Relaxed structures: InH2F

In InH2F, every In atom was replaced by Sc or Ga. Each began in the structure of InH2F, and the atoms and the lattice relaxed within its symmetry.

InH2F (P4/mmm), relaxed in PBE (VASP):
{"group": "P4/mmm", "cell": {"a": 3.795, "c": 4.348}, "sites": [["F", "1c", 0.5, 0.5, 0], ["H", "2e", 0, 0.5, 0.5], ["In", "1d", 0.5, 0.5, 0.5]]}

ScH2F (P4/mmm), unstable to distortion according to a learned potential, relaxed in PBE (VASP):
{"group": "P4/mmm", "cell": {"a": 3.901, "c": 4.05}, "sites": [["F", "1c", 0.5, 0.5, 0], ["H", "2e", 0, 0.5, 0.5], ["Sc", "1d", 0.5, 0.5, 0.5]]}

GaH2F (P4/mmm), relaxed in PBE (VASP):
{"group": "P4/mmm", "cell": {"a": 3.437, "c": 3.984}, "sites": [["F", "1c", 0.5, 0.5, 0], ["Ga", "1d", 0.5, 0.5, 0.5], ["H", "2e", 0, 0.5, 0.5]]}

ScH2F (P4/mmm), held on the lattice of InH2F, relaxed in PBE (VASP):
{"group": "P4/mmm", "cell": {"a": 3.795, "c": 4.348}, "sites": [["F", "1c", 0.5, 0.5, 0], ["H", "2e", 0, 0.5, 0.5], ["Sc", "1d", 0.5, 0.5, 0.5]]}
